Relaxed structures from a DFT study of an O vacancy in a stack of amorphous HfO2 between TiN(001) electrodes with 5.2 more O per nm²

They can include metastable forms and reference structures, such as a clean host or a free molecule. Learned potentials proposed many of the starting structures, and made any amorphous part.

A periodic cell (Hf53N65O117Ti65), relaxed in r2SCAN:
300
Lattice="10.79 0 0 0 10.79 0 0.7237 -0.3621 28.615" pbc="T T T"
Ti 0.889 5.608 0.009
N 2.03 10.178 0.016
Ti 4.291 10.669 0.028
N 3.837 1.898 0.118
Ti 10.029 3.108 0.103
N 9.629 5.222 0.053
N 2.937 6.05 0.105
Ti 2.439 8.146 0.094
N 8.801 9.345 0.147
N 6.297 0.244 0.205
N 10.405 1.046 0.224
N 7.934 2.72 0.203
N 1.304 3.529 0.172
N 5.501 4.4 0.18
N 7.147 6.872 0.153
N 0.444 7.718 0.171
N 4.707 8.56 0.164
Ti 9.218 7.282 0.288
Ti 6.329 0.256 2.242
N 8.367 0.651 2.219
Ti 10.414 1.029 2.234
N 1.729 1.473 2.179
Ti 3.846 1.902 2.221
N 5.885 2.304 2.206
Ti 7.922 2.693 2.239
N 10.027 3.122 2.196
Ti 1.334 3.527 2.246
N 3.399 3.965 2.169
Ti 5.494 4.363 2.221
N 7.555 4.795 2.201
N 0.899 5.624 2.189
Ti 2.984 6.034 2.221
N 5.051 6.463 2.189
N 9.199 7.291 2.221
N 2.559 8.135 2.178
Ti 4.646 8.555 2.21
N 6.724 8.957 2.211
Ti 2.073 10.209 2.216
N 4.213 10.617 2.173
Ti 9.615 5.176 2.255
Ti 7.092 6.865 2.267
Ti 0.495 7.754 2.257
Ti 8.813 9.429 2.274
N 0.062 9.785 2.282
Ti 1.746 1.477 4.322
N 3.813 1.896 4.337
Ti 10.04 3.14 4.303
N 1.326 3.555 4.348
Ti 3.401 3.954 4.306
N 5.473 4.377 4.332
N 9.624 5.214 4.347
Ti 0.904 5.627 4.327
N 2.98 6.043 4.316
Ti 5.054 6.457 4.346
N 7.132 6.877 4.338
Ti 9.212 7.295 4.311
Ti 2.566 8.138 4.314
N 4.64 8.545 4.324
N 2.151 10.206 4.326
Ti 4.226 10.629 4.302
N 6.301 0.242 4.362
Ti 8.368 0.657 4.381
N 10.447 1.069 4.365
Ti 5.879 2.302 4.361
N 7.959 2.723 4.353
Ti 7.554 4.787 4.35
N 0.493 7.712 4.36
Ti 6.711 8.967 4.353
N 8.789 9.376 4.362
Ti 10.856 9.798 4.401
Ti 1.335 3.548 6.442
Ti 5.485 4.34 6.433
Ti 9.639 5.189 6.446
Ti 2.974 6.014 6.413
N 5.062 6.455 6.447
Ti 7.144 6.89 6.416
Ti 4.644 8.577 6.424
Ti 2.184 10.238 6.45
N 4.231 10.623 6.447
Ti 6.276 0.245 6.485
N 8.377 0.659 6.516
Ti 10.466 1.099 6.471
N 1.745 1.496 6.489
Ti 3.812 1.897 6.469
N 5.892 2.301 6.5
Ti 7.979 2.704 6.465
N 10.048 3.146 6.466
N 3.406 3.962 6.466
N 7.556 4.798 6.478
N 0.91 5.633 6.47
N 9.216 7.306 6.482
Ti 0.501 7.723 6.456
N 2.571 8.132 6.468
N 6.706 8.962 6.507
Ti 8.763 9.409 6.462
N 10.875 9.802 6.515
N 10.498 1.1 8.53
N 3.802 1.909 8.511
N 7.961 2.737 8.519
N 5.521 4.349 8.524
N 9.615 5.234 8.48
N 2.974 6.016 8.452
Ti 5.071 6.414 8.516
N 7.154 6.881 8.46
N 4.621 8.54 8.529
N 2.189 10.227 8.504
N 6.293 0.233 8.587
N 1.351 3.566 8.557
N 0.516 7.751 8.551
Ti 2.63 8.136 8.619
N 8.766 9.376 8.568
Ti 7.605 4.818 8.676
Ti 0.934 5.621 8.718
Ti 9.168 7.354 8.675
Ti 10.909 9.836 8.659
Ti 8.389 0.656 8.828
Ti 1.744 1.521 8.837
Ti 5.912 2.304 8.822
Ti 6.64 8.918 8.774
Ti 10.042 3.148 8.898
Ti 3.393 3.966 8.864
Ti 4.208 -0.096 9.021
O 5.017 6.141 10.354
O 0.659 5.794 10.496
O 2.654 7.98 10.5
O 0.27 9.807 10.532
O 8.624 0.831 10.558
O 5.687 2.428 10.62
O 9.942 3.412 10.606
O 3.669 3.843 10.647
O 7.627 4.922 10.578
O 9.322 7.373 10.572
O 6.376 8.53 10.616
O 4.139 0.211 10.725
O 1.85 1.49 10.717
Hf 5.765 4.438 11.301
Hf 0.661 7.856 11.277
Hf 9.629 5.248 11.597
Hf 4.408 7.637 11.571
Hf 3.755 2.027 11.933
Hf 7.951 8.453 11.925
Hf 0.995 0.208 12.088
O 7.371 10.409 12.397
Hf 8.454 1.359 12.476
O 7.31 2.938 12.565
O 5.525 6.126 12.707
O 10.913 6.582 12.713
O 9.75 8.944 12.688
O 1.616 9.132 12.651
O 8.323 6.505 12.827
O 3.02 6.831 12.855
O 10.45 1.388 12.991
O 2.406 3.47 13.031
O 4.859 3.663 13.015
O 4.564 9.026 12.986
O 2.561 0.857 13.17
O 10.019 4.181 13.184
O 4.993 1.166 13.582
O 7.034 8.319 13.754
Hf 3.397 5.159 13.895
Hf 6.126 10.152 14.025
Hf 0.703 3.316 14.125
Hf 9.783 7.499 14.137
Hf 2.859 8.629 14.235
Hf 6.31 2.817 14.398
Hf 6.68 6.329 14.399
O 7.542 1.104 14.472
O 7.423 4.492 14.731
O 1.642 4.967 14.975
O 0.832 7.829 14.982
Hf 3.355 0.962 15.178
O 4.94 5.252 15.212
O 4.419 9.88 15.258
O 1.92 10.142 15.26
O 8.59 6.51 15.543
O 3.243 7.052 15.491
O 9.3 8.928 15.539
O 1.746 2.132 15.592
O 10.194 3.35 15.84
O 10.131 0.687 15.894
O 4.805 2.418 15.865
O 6.877 9.963 16.017
O 6.224 7.354 16.163
Hf 11.06 9.584 16.304
Hf 8.742 4.57 16.383
Hf 8.235 0.744 16.532
O 7.438 2.722 16.457
Hf 1.421 6.506 16.537
Hf 4.621 6.404 17.046
Hf 7.926 8.22 17.033
Hf 11.206 2.047 17.148
O 3.596 0.465 17.204
O 10.529 5.565 17.172
Hf 5.119 9.837 17.3
O 0.715 8.077 17.554
Hf 5.713 2.763 17.665
O 4.079 8.251 17.716
O 0.836 0.113 17.844
O 5.845 4.764 17.789
O 9.027 9.878 17.83
O 6.517 0.818 17.927
O 2.804 5.798 17.851
O 9.413 1.667 18.181
O 8.187 6.658 18.257
O 8.502 4.322 18.362
O 6.554 8.874 18.481
O 1.788 2.247 18.644
Hf 2.68 0.426 19.028
Hf 10.009 5.924 19.117
O 4.589 2.059 19.243
O 5.026 6.459 19.339
Hf 10.105 -0.185 19.406
O 4.599 10.259 19.43
O 10.745 3.939 19.48
Hf 6.927 5.441 19.553
O 6.834 2.984 19.674
Hf 8.936 2.891 19.88
O 1.3 9.914 19.943
Hf 6.306 0.69 19.986
Hf 3.027 6.104 19.966
O 1.05 6.484 19.958
O 9.745 7.94 20.004
O 3.027 4.108 20.111
Hf 5.332 8.373 20.202
O 8.328 0.785 20.371
O 10.639 1.53 20.506
Hf 1.36 2.966 20.628
O 7.186 7.274 20.572
O 8.749 5.109 20.676
O 3.183 8.026 20.707
O 2.693 1.294 20.868
Hf 4.544 3.082 21.016
Hf 0.847 8.279 20.965
O 6.487 9.795 21.236
O 5.71 4.706 21.389
O 10.037 9.836 21.413
O 5.572 1.478 21.738
Hf 8.552 8.229 21.718
O 8.954 2.89 21.997
O 0.594 4.327 22.076
O 2.991 5.936 22.106
O 5.316 7.457 22.153
Hf 9.568 0.924 22.352
O 10.234 7.23 22.405
O 3.996 10.005 22.434
O 2.983 3.027 22.474
Hf 9.504 4.894 22.7
Hf 2.763 0.774 22.871
O 1.574 8.571 22.867
O 0.7 1.325 22.989
Hf 3.564 7.87 23.031
O 8.184 10.232 23.021
Hf 5.899 -0.125 23.118
O 7.903 6.267 23.058
Hf 6.035 5.712 23.155
Hf 2.081 4.721 23.44
O 4.227 1.243 24.179
O 6.807 1.296 24.303
O 6.49 3.938 24.28
Hf 11.263 7.728 24.338
O 9.342 3.789 24.402
O 3.907 4.489 24.409
O 10.834 5.725 24.364
O 9.446 1.101 24.528
O 2.395 6.628 24.52
O 6.51 9.294 24.528
O 1.878 -0.099 24.553
O 4.989 6.782 24.552
O 9.591 8.652 24.726
O 3.963 9.023 24.707
O 1.226 3.294 24.839
Hf 4.958 2.872 25.082
Hf 11.406 1.373 25.204
Hf 8.346 10.085 25.176
Hf 7.969 2.578 25.286
Hf 10.613 4.408 25.971
Hf 5.534 8.268 25.988
Hf 3.636 5.774 26.066
Hf 2.874 9.828 26.129
O 1.123 8.722 26.282
O 6.276 2.564 26.579
O 10.162 -0.292 26.719
O 8.047 0.924 26.716
O 2.178 0.968 26.739
O 4.018 3.776 26.741
O 8.558 4.294 26.698
O 1.602 5.303 26.73
O 7.471 8.749 26.748
O 10.589 2.539 26.777
O 5.625 6.233 26.8
O 3.533 7.766 26.818
O 4.87 10.122 26.796
Ti 11.286 9.459 27.978
Ti 9.088 0.364 28.23
Ti 6.681 1.911 28.276
Ti 8.27 4.442 28.491
Ti 2.381 1.104 28.578
Ti 4.111 3.559 28.597
Ti 5.839 6.092 28.607
Ti 7.471 8.601 28.583

A periodic cell (Hf53N65O117Ti65), relaxed in r2SCAN:
300
Lattice="10.79 0 0 0 10.79 0 0.7237 -0.3621 28.615" pbc="T T T"
N 9.666 5.246 0.039
N 2.059 10.223 0.003
Ti 4.316 10.7 0.029
N 3.873 1.931 0.108
Ti 10.05 3.129 0.086
Ti 0.949 5.614 0.057
N 2.989 6.073 0.118
N 7.164 6.902 0.139
Ti 2.453 8.18 0.069
N 4.724 8.588 0.145
N 6.317 0.272 0.201
N 10.426 1.076 0.223
N 7.962 2.753 0.234
N 1.341 3.552 0.195
N 5.519 4.441 0.193
Ti 9.262 7.301 0.214
N 0.475 7.751 0.165
N 8.81 9.374 0.155
Ti 6.35 0.277 2.24
N 8.388 0.673 2.218
Ti 10.434 1.049 2.244
N 1.754 1.498 2.178
Ti 3.877 1.93 2.221
N 5.909 2.331 2.213
Ti 7.944 2.719 2.247
N 10.052 3.15 2.201
N 3.426 3.991 2.173
Ti 5.511 4.394 2.229
N 7.579 4.825 2.194
N 0.928 5.649 2.203
Ti 3.017 6.061 2.226
N 5.077 6.494 2.188
Ti 7.122 6.902 2.25
N 9.223 7.314 2.188
Ti 0.51 7.785 2.245
N 2.58 8.163 2.169
Ti 4.67 8.578 2.201
N 6.744 8.982 2.202
Ti 2.099 10.238 2.21
N 4.235 10.643 2.165
Ti 1.364 3.545 2.255
Ti 9.642 5.212 2.253
Ti 8.831 9.435 2.258
N 0.083 9.81 2.268
Ti 1.765 1.499 4.319
N 3.834 1.917 4.336
Ti 10.059 3.158 4.312
Ti 3.425 3.977 4.313
N 5.494 4.399 4.335
Ti 7.574 4.809 4.343
N 9.644 5.235 4.343
Ti 0.926 5.649 4.323
N 3.002 6.066 4.317
Ti 5.074 6.484 4.348
N 7.153 6.899 4.328
Ti 9.231 7.315 4.298
Ti 2.587 8.159 4.314
N 4.659 8.567 4.316
N 2.169 10.226 4.321
Ti 4.245 10.647 4.296
N 6.321 0.261 4.359
Ti 8.387 0.677 4.379
N 10.466 1.089 4.362
Ti 5.903 2.32 4.363
N 7.979 2.744 4.357
N 1.347 3.576 4.351
N 0.512 7.734 4.351
Ti 6.729 8.988 4.351
N 8.808 9.396 4.356
Ti 10.874 9.819 4.396
Ti 1.352 3.564 6.441
Ti 5.502 4.355 6.432
Ti 9.656 5.208 6.441
Ti 2.988 6.032 6.41
N 5.079 6.473 6.444
Ti 7.164 6.905 6.412
Ti 4.66 8.596 6.42
Ti 2.2 10.255 6.445
N 4.247 10.639 6.443
Ti 6.294 0.262 6.482
N 8.394 0.674 6.515
Ti 10.482 1.113 6.465
N 1.762 1.512 6.489
Ti 3.828 1.912 6.468
N 5.909 2.317 6.501
Ti 7.996 2.722 6.465
N 10.065 3.163 6.47
N 3.423 3.978 6.47
N 7.573 4.815 6.476
N 0.926 5.65 6.47
N 9.231 7.324 6.477
Ti 0.512 7.741 6.45
N 2.586 8.15 6.465
N 6.722 8.978 6.504
Ti 8.778 9.424 6.459
N 10.891 9.817 6.511
N 10.513 1.112 8.532
N 3.816 1.92 8.509
N 7.976 2.747 8.522
N 5.537 4.362 8.527
N 9.626 5.25 8.478
N 2.985 6.032 8.45
Ti 5.086 6.431 8.506
N 7.166 6.893 8.458
N 0.527 7.762 8.548
N 4.632 8.555 8.523
N 2.201 10.241 8.501
N 6.308 0.245 8.587
N 1.367 3.579 8.556
Ti 2.641 8.148 8.608
N 8.781 9.388 8.563
Ti 7.617 4.828 8.678
Ti 0.949 5.636 8.714
Ti 9.179 7.365 8.666
Ti 10.922 9.849 8.652
Ti 8.406 0.667 8.829
Ti 1.756 1.531 8.834
Ti 5.927 2.312 8.818
Ti 6.649 8.932 8.768
Ti 10.058 3.16 8.887
Ti 3.403 3.979 8.853
Ti 4.221 -0.087 9.014
O 5.016 6.151 10.348
O 0.669 5.804 10.497
O 2.654 7.995 10.497
O 0.276 9.805 10.532
O 8.642 0.819 10.565
O 5.694 2.432 10.616
O 9.966 3.425 10.596
O 3.674 3.848 10.642
O 7.627 4.917 10.583
O 9.323 7.376 10.572
O 6.369 8.529 10.61
O 4.149 0.208 10.723
O 1.861 1.488 10.72
Hf 5.748 4.446 11.28
Hf 0.661 7.854 11.268
Hf 9.633 5.249 11.585
Hf 4.392 7.633 11.567
Hf 3.761 2.015 11.923
Hf 7.935 8.432 11.919
Hf 1 0.202 12.081
O 7.336 10.381 12.389
Hf 8.456 1.299 12.489
O 7.33 2.874 12.578
O 5.507 6.112 12.707
O 10.898 6.593 12.713
O 9.717 8.953 12.701
O 1.599 9.122 12.662
O 8.311 6.489 12.822
O 3 6.813 12.841
O 10.466 1.388 13.001
O 2.404 3.447 13.018
O 4.866 3.644 13.002
O 4.548 9.004 12.997
O 2.563 0.834 13.174
O 10.022 4.191 13.181
O 4.992 1.141 13.578
O 7.027 8.293 13.764
Hf 3.381 5.14 13.882
Hf 6.11 10.12 14.029
Hf 0.686 3.268 14.089
Hf 9.752 7.49 14.132
Hf 2.834 8.607 14.239
Hf 6.304 2.773 14.379
Hf 6.665 6.298 14.397
O 7.536 1.048 14.485
O 7.404 4.459 14.715
O 1.624 4.925 14.965
O 0.803 7.801 15.002
Hf 3.339 0.931 15.176
O 4.921 5.228 15.206
O 4.398 9.862 15.258
O 1.895 10.099 15.291
O 8.586 6.468 15.545
O 3.208 7.002 15.468
O 1.732 2.1 15.581
O 9.266 8.901 15.559
O 10.165 3.26 15.795
O 10.113 0.61 15.913
O 4.782 2.385 15.855
O 6.846 9.931 16.034
O 6.209 7.312 16.171
Hf 8.742 4.509 16.347
Hf 11.033 9.513 16.34
O 7.412 2.683 16.439
Hf 8.208 0.703 16.537
Hf 1.386 6.434 16.515
Hf 4.579 6.385 17.027
Hf 7.896 8.192 17.04
Hf 11.19 1.978 17.117
O 3.558 0.443 17.216
O 10.534 5.441 17.161
Hf 5.078 9.808 17.305
Hf 5.687 2.731 17.643
O 0.572 7.951 17.58
O 4.006 8.238 17.653
O 5.789 4.737 17.788
O 0.81 0.051 17.871
O 6.506 0.8 17.939
O 2.768 5.776 17.852
O 8.997 9.833 17.88
O 9.395 1.652 18.173
O 8.466 4.288 18.326
O 8.204 6.652 18.274
O 6.504 8.848 18.483
O 1.723 2.21 18.661
Hf 2.627 0.38 19.037
Hf 10.017 5.891 19.096
O 4.552 2.026 19.211
O 4.991 6.475 19.315
Hf 10.058 -0.202 19.449
O 4.56 10.227 19.44
Hf 6.889 5.435 19.512
O 10.697 3.929 19.553
O 6.769 2.997 19.688
Hf 8.883 2.868 19.858
Hf 6.285 0.636 19.992
Hf 3.01 6.099 19.968
O 1.039 6.457 20.008
O 1.219 9.849 19.987
O 2.984 4.091 20.136
O 9.707 7.751 20.185
Hf 5.306 8.369 20.246
O 8.294 0.795 20.351
O 10.597 1.506 20.512
O 7.14 7.257 20.547
O 8.679 5.083 20.631
Hf 1.325 2.931 20.653
O 3.143 8.021 20.728
O 2.624 1.247 20.859
Hf 4.585 3.085 20.937
Hf 0.803 8.239 21.065
O 6.497 9.772 21.256
O 5.697 4.725 21.357
O 9.918 9.774 21.462
O 5.562 1.486 21.722
Hf 8.477 8.071 21.775
O 8.931 2.896 22.003
O 0.604 4.365 22.143
O 3.131 5.928 22.104
O 5.301 7.484 22.165
Hf 9.568 0.962 22.376
O 3.997 10.001 22.423
O 3.074 2.963 22.457
Hf 9.44 4.925 22.58
O 10.208 6.982 22.621
Hf 2.773 0.767 22.865
O 1.531 8.521 22.931
O 0.726 1.452 22.968
O 7.792 6.294 22.977
Hf 3.523 7.915 23.034
O 8.029 -0.188 23.073
Hf 5.905 5.705 23.147
Hf 5.902 -0.026 23.167
Hf 2.236 4.632 23.353
O 4.242 1.233 24.181
O 6.606 3.971 24.255
O 4.087 4.493 24.343
O 9.464 4.13 24.423
O 9.615 9.064 24.444
O 6.731 1.391 24.487
O 2.179 6.413 24.512
O 4.867 6.84 24.531
O 6.504 9.324 24.503
O 1.858 0.015 24.561
O 9.467 1.324 24.554
Hf 11.129 7.861 24.606
O 3.902 9.06 24.712
O 1.235 3.506 24.848
Hf 5.073 2.84 25.081
Hf 0.661 1.573 25.19
Hf 8.275 10.289 25.2
Hf 8.053 2.793 25.296
O 10.273 6.544 25.79
Hf 3.623 5.753 26.045
Hf 5.511 8.303 25.968
Hf 10.617 4.638 26.11
Hf 2.881 9.943 26.134
O 1.138 8.868 26.296
O 6.359 2.719 26.609
O 2.201 1.077 26.737
O 4.052 3.774 26.712
O 8.551 4.275 26.749
O 7.474 8.823 26.718
O 10.099 -0.263 26.75
O 8.045 1.038 26.757
O 10.616 2.622 26.802
O 1.725 5.258 26.825
O 5.636 6.268 26.762
O 3.514 7.767 26.8
O 4.886 10.155 26.781
Ti 11.278 9.55 28.018
Ti 9.086 0.399 28.262
Ti 6.733 1.946 28.255
Ti 7.496 8.623 28.545
Ti 2.416 1.157 28.591
Ti 4.161 3.588 28.581
Ti 8.276 4.474 28.552
Ti 5.845 6.13 28.575
